Relaxed structures from a DFT study of gaseous VF5; name: vanadium pentafluoride

They can include metastable forms and fragments. An ion may have rearranged or come apart. Learned potentials proposed many of the starting structures.

The neutral form of VF5 (5 F and 1 V atoms, singlet), relaxed in ωB97X-D3(BJ):
6
pbc="F F F"
V 0 0 0
F -0.014 -0.96 -1.4
F -0.97 -1.184 0.821
F 1.226 -0.203 1.156
F 0.969 1.182 -0.824
F -1.21 1.164 0.246

The cation of VF5 (5 F and 1 V atoms, charge +1, doublet), relaxed in ωB97X-D3(BJ):
6
pbc="F F F"
V 0.243 0.309 -0.194
F -0.047 -0.892 -1.282
F -1.32 -1.676 1.055
F 1.116 -0.23 1.091
F 1.155 1.444 -0.955
F -1.148 1.045 0.286

The anion of VF5 (5 F and 1 V atoms, charge -1, doublet), relaxed in ωB97X-D3(BJ):
6
pbc="F F F"
V -0.028 0.002 0.008
F 1.102 0.618 1.221
F -0.153 1.677 -0.737
F 0.058 -1.672 0.762
F -1.771 -0.028 0.19
F 0.792 -0.597 -1.445
